Relaxed structures from a DFT study of an adlayer of P(CH3)3 on Cu(111)

They can include metastable forms and reference structures, such as a clean host or a free molecule. Learned potentials proposed many of the starting structures, and made any amorphous part.

A slab (C3Cu64H9P), relaxed in rev-vdW-DF2 with the first 32 atoms held:
77
Lattice="10.2041 0 0 -5.102 8.837 0 0 0 25" pbc="T T F"
Cu 1.276 0.736 6
Cu 3.826 0.736 6
Cu 6.378 0.736 6
Cu 8.929 0.736 6
Cu 0 2.946 6
Cu 2.551 2.946 6
Cu 5.102 2.946 6
Cu 7.653 2.946 6
Cu -1.276 5.155 6
Cu 1.275 5.155 6
Cu 3.826 5.155 6
Cu 6.378 5.155 6
Cu -2.551 7.364 6
Cu 0 7.364 6
Cu 2.551 7.364 6
Cu 5.102 7.364 6
Cu 0 0 8.083
Cu 2.551 0 8.083
Cu 5.102 0 8.083
Cu 7.653 0 8.083
Cu -1.276 2.209 8.083
Cu 1.275 2.209 8.083
Cu 3.826 2.209 8.083
Cu 6.378 2.209 8.083
Cu -2.551 4.418 8.083
Cu 0 4.418 8.083
Cu 2.551 4.418 8.083
Cu 5.102 4.418 8.083
Cu -3.827 6.628 8.083
Cu -1.276 6.628 8.083
Cu 1.276 6.628 8.083
Cu 3.826 6.628 8.083
Cu -0.034 1.491 10.146
Cu 2.52 1.493 10.144
Cu 5.067 1.494 10.149
Cu 7.615 1.493 10.143
Cu -1.311 3.702 10.149
Cu 3.793 3.699 10.143
Cu 6.341 3.702 10.144
Cu -2.587 5.912 10.146
Cu -0.034 5.913 10.149
Cu 2.519 5.913 10.147
Cu -1.309 8.124 10.143
Cu 1.241 8.124 10.143
Cu 1.242 3.702 10.151
Cu 5.066 5.932 10.173
Cu -3.879 8.113 10.172
Cu 3.809 8.11 10.172
Cu 1.244 0.781 12.19
Cu 3.787 0.763 12.215
Cu 6.333 0.763 12.212
Cu 8.875 0.783 12.186
Cu -0.043 2.976 12.213
Cu 2.509 2.971 12.219
Cu 5.06 2.968 12.216
Cu 7.609 2.971 12.216
Cu -1.314 5.178 12.212
Cu 1.228 5.178 12.214
Cu 3.774 5.161 12.187
Cu 6.345 5.162 12.193
Cu -2.571 7.391 12.187
Cu -0.042 7.391 12.216
Cu 2.486 7.388 12.191
Cu 5.06 7.391 12.364
P 5.051 7.41 14.623
H 9.004 0.665 15.103
H 0.566 0.876 15.113
H 3.81 5.374 15.117
H 6.73 5.725 15.137
H 2.747 6.802 15.121
H -2.771 7.36 15.12
C 9.952 0.211 15.427
C 3.732 6.424 15.435
C -3.64 6.768 15.442
H 9.958 0.103 16.523
H 3.824 6.49 16.53
H -3.744 6.825 16.538

A slab (C3Cu64H9P), relaxed in rev-vdW-DF2 with the first 32 atoms held:
77
Lattice="10.2041 0 0 -5.102 8.837 0 0 0 25" pbc="T T F"
Cu 1.276 0.736 6
Cu 3.826 0.736 6
Cu 6.378 0.736 6
Cu 8.929 0.736 6
Cu 0 2.946 6
Cu 2.551 2.946 6
Cu 5.102 2.946 6
Cu 7.653 2.946 6
Cu -1.276 5.155 6
Cu 1.275 5.155 6
Cu 3.826 5.155 6
Cu 6.378 5.155 6
Cu -2.551 7.364 6
Cu 0 7.364 6
Cu 2.551 7.364 6
Cu 5.102 7.364 6
Cu 0 0 8.083
Cu 2.551 0 8.083
Cu 5.102 0 8.083
Cu 7.653 0 8.083
Cu -1.276 2.209 8.083
Cu 1.275 2.209 8.083
Cu 3.826 2.209 8.083
Cu 6.378 2.209 8.083
Cu -2.551 4.418 8.083
Cu 0 4.418 8.083
Cu 2.551 4.418 8.083
Cu 5.102 4.418 8.083
Cu -3.827 6.628 8.083
Cu -1.276 6.628 8.083
Cu 1.276 6.628 8.083
Cu 3.826 6.628 8.083
Cu 5.068 1.494 10.144
Cu 7.619 1.495 10.143
Cu -1.311 3.7 10.143
Cu 1.242 3.7 10.144
Cu 3.795 3.702 10.144
Cu 6.343 3.702 10.145
Cu -2.587 5.91 10.143
Cu 5.069 5.909 10.144
Cu -1.309 8.12 10.143
Cu 3.794 8.12 10.144
Cu -0.016 1.483 10.174
Cu 2.499 1.484 10.173
Cu -0.034 5.91 10.15
Cu 2.517 5.911 10.153
Cu -3.863 8.14 10.173
Cu 1.242 8.121 10.15
Cu 3.808 0.755 12.189
Cu 6.336 0.762 12.216
Cu 8.864 0.753 12.188
Cu -0.046 2.993 12.19
Cu 2.515 2.993 12.187
Cu 5.063 2.971 12.209
Cu 7.61 2.971 12.206
Cu -1.318 5.178 12.216
Cu 1.234 5.184 12.22
Cu 3.786 5.179 12.22
Cu 6.336 5.176 12.209
Cu -2.576 7.371 12.188
Cu -0.037 7.386 12.216
Cu 2.505 7.386 12.22
Cu 5.044 7.372 12.189
Cu 1.236 0.759 12.363
P 1.232 0.764 14.623
H 9.065 0.995 15.116
H 3.575 1.203 15.117
H -0.318 2.574 15.113
H 2.617 2.703 15.114
H -2.883 7.433 15.122
H 5.543 7.353 15.114
C -0.229 1.525 15.431
C 2.621 1.65 15.432
C -3.799 7.956 15.434
H -0.13 1.476 16.527
H 2.526 1.592 16.528
H -3.809 8.068 16.53

A slab (C3Cu64H9P), relaxed in rev-vdW-DF2 with the first 32 atoms held:
77
Lattice="10.2041 0 0 -5.102 8.837 0 0 0 25" pbc="T T F"
Cu 1.276 0.736 6
Cu 3.826 0.736 6
Cu 6.378 0.736 6
Cu 8.929 0.736 6
Cu 0 2.946 6
Cu 2.551 2.946 6
Cu 5.102 2.946 6
Cu 7.653 2.946 6
Cu -1.276 5.155 6
Cu 1.275 5.155 6
Cu 3.826 5.155 6
Cu 6.378 5.155 6
Cu -2.551 7.364 6
Cu 0 7.364 6
Cu 2.551 7.364 6
Cu 5.102 7.364 6
Cu 0 0 8.083
Cu 2.551 0 8.083
Cu 5.102 0 8.083
Cu 7.653 0 8.083
Cu -1.276 2.209 8.083
Cu 1.275 2.209 8.083
Cu 3.826 2.209 8.083
Cu 6.378 2.209 8.083
Cu -2.551 4.418 8.083
Cu 0 4.418 8.083
Cu 2.551 4.418 8.083
Cu 5.102 4.418 8.083
Cu -3.827 6.628 8.083
Cu -1.276 6.628 8.083
Cu 1.276 6.628 8.083
Cu 3.826 6.628 8.083
Cu 5.069 1.495 10.143
Cu 7.619 1.495 10.143
Cu -1.313 3.7 10.143
Cu 1.242 3.699 10.146
Cu 3.795 3.702 10.144
Cu 6.343 3.702 10.149
Cu -2.587 5.909 10.143
Cu -0.035 5.91 10.149
Cu 5.069 5.908 10.143
Cu -1.311 8.121 10.145
Cu 1.242 8.121 10.149
Cu 3.795 8.121 10.146
Cu -0.016 1.482 10.172
Cu 2.499 1.484 10.172
Cu 2.517 5.91 10.151
Cu -3.863 8.14 10.171
Cu 3.807 0.761 12.188
Cu 6.336 0.761 12.215
Cu 8.864 0.759 12.19
Cu -0.052 2.989 12.189
Cu 2.521 2.988 12.189
Cu 5.063 2.97 12.215
Cu 7.609 2.97 12.212
Cu -1.318 5.178 12.215
Cu 1.234 5.184 12.213
Cu 3.785 5.178 12.219
Cu 6.336 5.176 12.215
Cu -2.582 7.368 12.189
Cu -0.037 7.385 12.211
Cu 2.505 7.386 12.213
Cu 5.05 7.368 12.187
Cu 1.235 0.759 12.363
P 1.23 0.754 14.622
H 9.09 0.331 15.118
H 3.6 0.506 15.117
H 0.258 2.928 15.119
H 2.036 2.995 15.121
H 4.934 7.66 15.11
H -2.334 7.77 15.117
C 1.168 2.398 15.435
C 4.939 8.712 15.431
C -2.416 8.821 15.433
H 2.586 0.037 16.529
H 1.17 2.284 16.531
H 5.036 8.767 16.527

A slab (C3Cu64H9P), relaxed in rev-vdW-DF2 with the first 32 atoms held:
77
Lattice="10.2041 0 0 -5.102 8.837 0 0 0 25" pbc="T T F"
Cu 1.276 0.736 6
Cu 3.826 0.736 6
Cu 6.378 0.736 6
Cu 8.929 0.736 6
Cu 0 2.946 6
Cu 2.551 2.946 6
Cu 5.102 2.946 6
Cu 7.653 2.946 6
Cu -1.276 5.155 6
Cu 1.275 5.155 6
Cu 3.826 5.155 6
Cu 6.378 5.155 6
Cu -2.551 7.364 6
Cu 0 7.364 6
Cu 2.551 7.364 6
Cu 5.102 7.364 6
Cu 0 0 8.083
Cu 2.551 0 8.083
Cu 5.102 0 8.083
Cu 7.653 0 8.083
Cu -1.276 2.209 8.083
Cu 1.275 2.209 8.083
Cu 3.826 2.209 8.083
Cu 6.378 2.209 8.083
Cu -2.551 4.418 8.083
Cu 0 4.418 8.083
Cu 2.551 4.418 8.083
Cu 5.102 4.418 8.083
Cu -3.827 6.628 8.083
Cu -1.276 6.628 8.083
Cu 1.276 6.628 8.083
Cu 3.826 6.628 8.083
Cu -0.036 1.492 10.143
Cu 2.516 1.492 10.149
Cu 7.62 1.489 10.143
Cu 1.24 3.702 10.145
Cu 3.793 3.703 10.149
Cu 6.346 3.703 10.146
Cu 2.518 5.914 10.143
Cu 5.068 5.914 10.143
Cu -3.864 8.12 10.142
Cu -1.309 8.118 10.146
Cu 1.244 8.12 10.144
Cu 3.792 8.121 10.148
Cu 5.069 1.492 10.151
Cu -1.311 3.722 10.172
Cu -2.567 5.9 10.173
Cu -0.052 5.904 10.172
Cu 1.233 0.761 12.215
Cu 3.785 0.766 12.213
Cu 6.336 0.76 12.219
Cu 8.887 0.758 12.215
Cu -0.031 2.951 12.192
Cu 2.514 2.967 12.211
Cu 5.056 2.968 12.214
Cu 7.601 2.95 12.185
Cu 1.257 5.181 12.186
Cu 3.786 5.18 12.215
Cu 6.314 5.177 12.192
Cu -2.603 7.409 12.186
Cu -0.031 7.408 12.191
Cu 2.512 7.39 12.215
Cu 5.058 7.389 12.212
Cu -1.316 5.179 12.365
P -1.319 5.184 14.625
H 7.719 3.104 15.111
H 0.42 3.558 15.131
H 6.606 4.492 15.131
H 1.065 5.216 15.111
H -2.538 7.235 15.11
H -0.778 7.503 15.126
C 7.605 4.149 15.437
C 0.218 4.594 15.437
C -1.576 6.811 15.434
H 7.701 4.209 16.532
H 0.118 4.647 16.533
H -1.57 6.7 16.53

A slab (C3Cu64H9P), relaxed in rev-vdW-DF2 with the first 32 atoms held:
77
Lattice="10.2041 0 0 -5.102 8.837 0 0 0 25" pbc="T T F"
Cu 1.276 0.736 6
Cu 3.826 0.736 6
Cu 6.378 0.736 6
Cu 8.929 0.736 6
Cu 0 2.946 6
Cu 2.551 2.946 6
Cu 5.102 2.946 6
Cu 7.653 2.946 6
Cu -1.276 5.155 6
Cu 1.275 5.155 6
Cu 3.826 5.155 6
Cu 6.378 5.155 6
Cu -2.551 7.364 6
Cu 0 7.364 6
Cu 2.551 7.364 6
Cu 5.102 7.364 6
Cu 0 0 8.083
Cu 2.551 0 8.083
Cu 5.102 0 8.083
Cu 7.653 0 8.083
Cu -1.276 2.209 8.083
Cu 1.275 2.209 8.083
Cu 3.826 2.209 8.083
Cu 6.378 2.209 8.083
Cu -2.551 4.418 8.083
Cu 0 4.418 8.083
Cu 2.551 4.418 8.083
Cu 5.102 4.418 8.083
Cu -3.827 6.628 8.083
Cu -1.276 6.628 8.083
Cu 1.276 6.628 8.083
Cu 3.826 6.628 8.083
Cu -0.036 1.491 10.143
Cu 2.517 1.491 10.144
Cu 5.071 1.493 10.144
Cu 7.618 1.493 10.145
Cu -1.311 3.7 10.143
Cu 6.345 3.7 10.144
Cu -0.034 5.911 10.143
Cu 5.069 5.911 10.144
Cu 1.241 8.122 10.144
Cu 3.792 8.122 10.142
Cu 1.241 3.701 10.15
Cu 3.792 3.702 10.153
Cu -2.587 5.93 10.173
Cu 2.518 5.911 10.15
Cu -3.843 8.11 10.174
Cu -1.327 8.112 10.173
Cu 1.229 0.783 12.191
Cu 3.791 0.783 12.186
Cu 6.339 0.761 12.209
Cu 8.885 0.761 12.206
Cu -0.042 2.968 12.216
Cu 2.509 2.974 12.219
Cu 5.061 2.969 12.22
Cu 7.612 2.966 12.209
Cu -1.3 5.161 12.186
Cu 1.239 5.176 12.216
Cu 3.78 5.176 12.219
Cu 6.32 5.162 12.19
Cu -0.019 7.383 12.191
Cu 2.509 7.389 12.216
Cu 5.037 7.38 12.187
Cu -2.591 7.386 12.363
P -2.597 7.385 14.623
H 0.832 0.242 15.123
H 3.751 0.581 15.11
H 6.978 5.088 15.119
H -1.458 5.291 15.112
H 5.224 7.446 15.107
H -0.293 7.987 15.127
C -2.405 5.749 15.432
C -4.11 8.036 15.432
C -1.277 8.37 15.434
H -2.414 5.861 16.528
H -4.012 7.982 16.528
H -1.375 8.311 16.53

A slab (C6Cu64H18P2), relaxed in rev-vdW-DF2 with the first 32 atoms held:
90
Lattice="10.2041 0 0 -5.102 8.837 0 0 0 25" pbc="T T F"
Cu 1.276 0.736 6
Cu 3.826 0.736 6
Cu 6.378 0.736 6
Cu 8.929 0.736 6
Cu 0 2.946 6
Cu 2.551 2.946 6
Cu 5.102 2.946 6
Cu 7.653 2.946 6
Cu -1.276 5.155 6
Cu 1.275 5.155 6
Cu 3.826 5.155 6
Cu 6.378 5.155 6
Cu -2.551 7.364 6
Cu 0 7.364 6
Cu 2.551 7.364 6
Cu 5.102 7.364 6
Cu 0 0 8.083
Cu 2.551 0 8.083
Cu 5.102 0 8.083
Cu 7.653 0 8.083
Cu -1.276 2.209 8.083
Cu 1.275 2.209 8.083
Cu 3.826 2.209 8.083
Cu 6.378 2.209 8.083
Cu -2.551 4.418 8.083
Cu 0 4.418 8.083
Cu 2.551 4.418 8.083
Cu 5.102 4.418 8.083
Cu -3.827 6.628 8.083
Cu -1.276 6.628 8.083
Cu 1.276 6.628 8.083
Cu 3.826 6.628 8.083
Cu -0.04 1.499 10.139
Cu 2.517 1.502 10.14
Cu -1.315 3.7 10.144
Cu 1.237 3.699 10.146
Cu 3.794 3.7 10.144
Cu -0.035 5.909 10.133
Cu 2.514 5.908 10.132
Cu -3.86 8.124 10.138
Cu -1.306 8.126 10.132
Cu 3.785 8.129 10.128
Cu 5.087 1.485 10.176
Cu 7.591 1.488 10.177
Cu 6.339 3.731 10.188
Cu -2.604 5.906 10.169
Cu 5.082 5.902 10.169
Cu 1.236 8.139 10.158
Cu 1.228 0.78 12.204
Cu 3.758 0.768 12.188
Cu 8.897 0.771 12.194
Cu -0.045 2.972 12.221
Cu 2.502 2.974 12.219
Cu 5.051 2.979 12.201
Cu 7.61 2.981 12.201
Cu -1.301 5.174 12.191
Cu 1.229 5.175 12.205
Cu 3.761 5.172 12.195
Cu -2.586 7.421 12.179
Cu -0.066 7.367 12.175
Cu 2.523 7.368 12.163
Cu 5.042 7.422 12.166
Cu 6.329 0.73 12.377
Cu 6.331 5.226 12.391
P 6.293 0.353 14.616
P 6.34 5.672 14.623
H -3.57 8.08 14.929
H 0.848 6.796 14.96
H 2.569 7.212 14.993
H 4.92 7.63 14.952
H -1.549 6.133 15.148
H -1.135 8.787 15.14
H 8.509 1.129 15.231
H 4.311 1.686 15.165
H -1.86 4.391 15.219
H 4.141 4.84 15.227
H 7.328 2.448 15.291
C 5.92 7.332 15.302
C 1.574 7.536 15.329
H 5.37 3.573 15.383
C 4.699 0.704 15.467
C 7.489 1.394 15.549
C -2.267 5.374 15.491
C 5.162 4.631 15.579
H 5.939 7.306 16.405
H 1.544 7.58 16.43
H 4.816 0.659 16.562
H 7.382 1.25 16.637
H -2.392 5.446 16.584
H 5.239 4.834 16.66

A slab (C6Cu64H18P2), relaxed in rev-vdW-DF2 with the first 32 atoms held:
90
Lattice="10.2041 0 0 -5.102 8.837 0 0 0 25" pbc="T T F"
Cu 1.276 0.736 6
Cu 3.826 0.736 6
Cu 6.378 0.736 6
Cu 8.929 0.736 6
Cu 0 2.946 6
Cu 2.551 2.946 6
Cu 5.102 2.946 6
Cu 7.653 2.946 6
Cu -1.276 5.155 6
Cu 1.275 5.155 6
Cu 3.826 5.155 6
Cu 6.378 5.155 6
Cu -2.551 7.364 6
Cu 0 7.364 6
Cu 2.551 7.364 6
Cu 5.102 7.364 6
Cu 0 0 8.083
Cu 2.551 0 8.083
Cu 5.102 0 8.083
Cu 7.653 0 8.083
Cu -1.276 2.209 8.083
Cu 1.275 2.209 8.083
Cu 3.826 2.209 8.083
Cu 6.378 2.209 8.083
Cu -2.551 4.418 8.083
Cu 0 4.418 8.083
Cu 2.551 4.418 8.083
Cu 5.102 4.418 8.083
Cu -3.827 6.628 8.083
Cu -1.276 6.628 8.083
Cu 1.276 6.628 8.083
Cu 3.826 6.628 8.083
Cu -0.035 1.494 10.138
Cu 2.52 1.499 10.13
Cu 7.613 1.497 10.13
Cu -1.312 3.706 10.138
Cu 1.244 3.708 10.143
Cu -2.59 5.907 10.144
Cu -0.037 5.905 10.146
Cu 2.52 5.906 10.143
Cu -1.311 8.114 10.132
Cu 1.238 8.117 10.131
Cu 5.065 1.508 10.157
Cu 3.814 3.69 10.179
Cu 6.317 3.694 10.176
Cu 5.064 5.936 10.187
Cu -3.879 8.111 10.169
Cu 3.807 8.111 10.169
Cu 3.759 0.737 12.162
Cu 6.351 0.734 12.171
Cu 1.242 0.788 12.169
Cu 8.873 0.791 12.18
Cu -0.045 2.984 12.208
Cu 2.488 2.973 12.199
Cu 7.628 2.975 12.187
Cu -1.319 5.179 12.22
Cu 1.228 5.178 12.22
Cu 3.776 5.182 12.202
Cu 6.336 5.179 12.2
Cu -2.58 7.379 12.197
Cu -0.047 7.379 12.202
Cu 2.483 7.377 12.186
Cu 5.062 2.93 12.384
Cu 5.053 7.426 12.384
P 5.082 2.494 14.617
P 5.037 7.814 14.623
H 5.417 0.093 14.929
H 3.696 0.513 14.951
H 1.349 0.933 14.981
H -0.367 1.376 14.971
H 7.401 2.066 15.151
H 2.866 3.273 15.227
H 7.072 3.803 15.204
H 3.039 6.515 15.19
H -2.963 6.987 15.219
H 2.72 8.255 15.159
C 0.352 0.625 15.33
C 4.69 0.829 15.301
H 4.058 4.579 15.347
H 6.025 5.702 15.312
C 6.674 2.819 15.486
C 3.443 7.492 15.485
C 3.884 3.518 15.566
C 6.218 6.754 15.553
H 0.336 0.581 16.432
H 4.709 0.858 16.404
H 6.548 2.756 16.579
H 3.975 3.338 16.649
H 6.129 6.915 16.64
H 3.567 7.54 16.579

A slab (C6Cu64H18P2), relaxed in rev-vdW-DF2 with the first 32 atoms held:
90
Lattice="10.2041 0 0 -5.102 8.837 0 0 0 25" pbc="T T F"
Cu 1.276 0.736 6
Cu 3.826 0.736 6
Cu 6.378 0.736 6
Cu 8.929 0.736 6
Cu 0 2.946 6
Cu 2.551 2.946 6
Cu 5.102 2.946 6
Cu 7.653 2.946 6
Cu -1.276 5.155 6
Cu 1.275 5.155 6
Cu 3.826 5.155 6
Cu 6.378 5.155 6
Cu -2.551 7.364 6
Cu 0 7.364 6
Cu 2.551 7.364 6
Cu 5.102 7.364 6
Cu 0 0 8.083
Cu 2.551 0 8.083
Cu 5.102 0 8.083
Cu 7.653 0 8.083
Cu -1.276 2.209 8.083
Cu 1.275 2.209 8.083
Cu 3.826 2.209 8.083
Cu 6.378 2.209 8.083
Cu -2.551 4.418 8.083
Cu 0 4.418 8.083
Cu 2.551 4.418 8.083
Cu 5.102 4.418 8.083
Cu -3.827 6.628 8.083
Cu -1.276 6.628 8.083
Cu 1.276 6.628 8.083
Cu 3.826 6.628 8.083
Cu 2.519 1.498 10.131
Cu 5.075 1.492 10.143
Cu -1.313 3.696 10.13
Cu 1.246 3.706 10.132
Cu 3.797 3.707 10.146
Cu 6.34 3.697 10.143
Cu -2.586 5.911 10.138
Cu 2.519 5.917 10.144
Cu 5.063 5.911 10.138
Cu -3.867 8.123 10.13
Cu -0.048 1.487 10.157
Cu 7.641 1.48 10.179
Cu -0.035 5.932 10.168
Cu -1.294 8.113 10.169
Cu 1.218 8.111 10.187
Cu 3.787 8.147 10.176
Cu 1.266 0.76 12.171
Cu 3.783 0.788 12.187
Cu 6.33 0.767 12.202
Cu -0.033 3.005 12.162
Cu 2.515 2.979 12.202
Cu 5.059 2.975 12.22
Cu 7.599 2.987 12.2
Cu -1.336 5.158 12.169
Cu 1.249 5.173 12.196
Cu 3.785 5.181 12.22
Cu 6.322 5.174 12.208
Cu -2.625 7.385 12.18
Cu 2.511 7.389 12.2
Cu 5.065 7.371 12.186
Cu 8.924 0.779 12.384
Cu -0.077 7.376 12.383
P 9.316 0.98 14.617
P -0.415 7.193 14.621
H 1.353 1.905 14.928
H 0.122 3.178 14.95
H -1.415 4.997 14.979
H -2.649 6.269 14.97
H -4.449 8.03 15.144
H 3.157 0.148 15.166
H 4.825 0.736 15.188
H 7.521 2.494 15.229
H 1.391 5.683 15.213
H 4.088 7.44 15.208
C 0.35 2.16 15.3
C -1.641 6.015 15.328
H 1.912 7.373 15.308
H 7.003 0.803 15.352
C 1.091 6.687 15.549
C 4.739 8.28 15.484
C -0.923 8.737 15.487
C 7.827 1.493 15.568
H 0.336 2.13 16.403
H -1.61 6.05 16.431
H 0.909 6.684 16.636
H 4.736 8.422 16.578
H -0.896 8.605 16.581
H 8.031 1.508 16.651

A slab (C6Cu64H18P2), relaxed in rev-vdW-DF2 with the first 32 atoms held:
90
Lattice="10.2041 0 0 -5.102 8.837 0 0 0 25" pbc="T T F"
Cu 1.276 0.736 6
Cu 3.826 0.736 6
Cu 6.378 0.736 6
Cu 8.929 0.736 6
Cu 0 2.946 6
Cu 2.551 2.946 6
Cu 5.102 2.946 6
Cu 7.653 2.946 6
Cu -1.276 5.155 6
Cu 1.275 5.155 6
Cu 3.826 5.155 6
Cu 6.378 5.155 6
Cu -2.551 7.364 6
Cu 0 7.364 6
Cu 2.551 7.364 6
Cu 5.102 7.364 6
Cu 0 0 8.083
Cu 2.551 0 8.083
Cu 5.102 0 8.083
Cu 7.653 0 8.083
Cu -1.276 2.209 8.083
Cu 1.275 2.209 8.083
Cu 3.826 2.209 8.083
Cu 6.378 2.209 8.083
Cu -2.551 4.418 8.083
Cu 0 4.418 8.083
Cu 2.551 4.418 8.083
Cu 5.102 4.418 8.083
Cu -3.827 6.628 8.083
Cu -1.276 6.628 8.083
Cu 1.276 6.628 8.083
Cu 3.826 6.628 8.083
Cu 5.065 1.498 10.138
Cu 7.621 1.5 10.142
Cu -1.307 3.698 10.143
Cu 3.788 3.699 10.145
Cu 6.34 3.697 10.146
Cu -2.589 5.908 10.132
Cu 5.066 5.906 10.132
Cu -1.316 8.125 10.13
Cu 1.241 8.123 10.138
Cu 3.796 8.127 10.13
Cu -0.013 1.482 10.178
Cu 2.49 1.486 10.176
Cu 1.237 3.728 10.187
Cu -0.02 5.903 10.169
Cu 2.498 5.903 10.169
Cu -3.863 8.137 10.158
Cu 3.801 0.768 12.186
Cu 6.333 0.777 12.206
Cu 8.865 0.765 12.198
Cu -0.051 2.976 12.201
Cu 2.509 2.973 12.201
Cu 5.058 2.971 12.22
Cu 7.605 2.97 12.22
Cu -1.344 5.169 12.187
Cu 3.797 5.171 12.197
Cu 6.33 5.172 12.204
Cu -2.578 7.363 12.172
Cu -0.056 7.42 12.179
Cu 2.518 7.418 12.168
Cu 5.035 7.366 12.162
Cu 1.234 0.724 12.38
Cu 1.225 5.221 12.386
P 1.25 0.313 14.616
P 1.203 5.634 14.621
H -3.547 6.747 14.944
H 0.88 8.033 14.949
H 4.941 7.19 14.961
H 2.599 7.606 14.97
H 9.248 1.126 15.219
H 3.248 1.609 15.196
H -0.791 4.328 15.193
H 3.415 4.835 15.225
H -1.115 6.067 15.157
H -1.536 8.705 15.153
H 0.254 2.416 15.321
H 2.212 3.538 15.334
C 1.603 7.292 15.317
C -4.266 7.495 15.31
C 2.843 0.629 15.484
C -0.39 5.308 15.485
C 0.065 1.361 15.554
C 2.395 4.595 15.562
H 1.582 7.256 16.419
H -4.248 7.53 16.413
H 2.717 0.574 16.578
H 0.156 1.194 16.64
H 2.305 4.767 16.647
H -0.266 5.359 16.579

A slab (C9Cu64H27P3), relaxed in rev-vdW-DF2 with the first 32 atoms held:
103
Lattice="10.2041 0 0 -5.102 8.837 0 0 0 25" pbc="T T F"
Cu 1.276 0.736 6
Cu 3.826 0.736 6
Cu 6.378 0.736 6
Cu 8.929 0.736 6
Cu 0 2.946 6
Cu 2.551 2.946 6
Cu 5.102 2.946 6
Cu 7.653 2.946 6
Cu -1.276 5.155 6
Cu 1.275 5.155 6
Cu 3.826 5.155 6
Cu 6.378 5.155 6
Cu -2.551 7.364 6
Cu 0 7.364 6
Cu 2.551 7.364 6
Cu 5.102 7.364 6
Cu 0 0 8.083
Cu 2.551 0 8.083
Cu 5.102 0 8.083
Cu 7.653 0 8.083
Cu -1.276 2.209 8.083
Cu 1.275 2.209 8.083
Cu 3.826 2.209 8.083
Cu 6.378 2.209 8.083
Cu -2.551 4.418 8.083
Cu 0 4.418 8.083
Cu 2.551 4.418 8.083
Cu 5.102 4.418 8.083
Cu -3.827 6.628 8.083
Cu -1.276 6.628 8.083
Cu 1.276 6.628 8.083
Cu 3.826 6.628 8.083
Cu 5.06 1.497 10.123
Cu 6.352 3.7 10.122
Cu 2.506 5.9 10.122
Cu 5.063 5.915 10.115
Cu -3.872 8.129 10.124
Cu -1.315 8.117 10.12
Cu 1.24 8.122 10.121
Cu -0.069 1.488 10.193
Cu 2.501 1.514 10.163
Cu 7.638 1.485 10.175
Cu -1.308 3.727 10.188
Cu 1.253 3.682 10.189
Cu 3.768 3.692 10.153
Cu -2.569 5.903 10.16
Cu -0.057 5.894 10.168
Cu 3.784 8.147 10.163
Cu 5.084 2.978 12.148
Cu 2.484 7.362 12.145
Cu 3.778 0.743 12.161
Cu 1.209 0.758 12.198
Cu 6.305 0.764 12.167
Cu -0.059 2.966 12.229
Cu 7.602 2.976 12.199
Cu 1.227 5.178 12.2
Cu 3.782 5.201 12.163
Cu 6.302 5.18 12.157
Cu -2.621 7.422 12.152
Cu -0.047 7.404 12.162
Cu 5.058 7.377 12.168
Cu 2.536 2.962 12.38
Cu -1.338 5.216 12.405
Cu 8.841 0.735 12.467
P 3.044 2.921 14.596
P -1.666 5.608 14.629
H 1.911 7.098 14.632
P 8.524 0.173 14.684
H 5.445 2.555 14.746
H -2.634 7.836 14.713
H 6.157 5.244 14.813
H 4.9 7.096 14.786
H 1.049 8.613 14.939
H 4.528 1.055 14.964
H 4.029 5.093 14.969
H -0.908 7.851 15.123
H 0.82 2.125 15.21
C 4.566 2.116 15.237
H 7.065 3.765 15.159
C 1.947 8.04 15.199
C 7.032 4.843 15.345
H 2.286 5.13 15.265
C -1.851 7.316 15.283
C 3.197 4.548 15.433
C 4.734 7.966 15.439
H 0.037 4.061 15.459
H -4.535 8.531 15.492
H 2.099 0.99 15.683
C 1.816 2.05 15.66
H -1.16 2.34 15.751
C -0.375 5.015 15.802
H 0.434 5.755 15.822
H 7.338 1.877 15.941
C 8.37 1.504 15.959
H 4.635 2.227 16.334
H 1.974 7.842 16.286
H 6.95 5.044 16.427
H -2.098 7.297 16.359
H 4.442 7.634 16.45
H 3.378 4.428 16.515
H 1.808 2.443 16.69
H -0.782 4.906 16.821
H 8.581 1.102 16.963
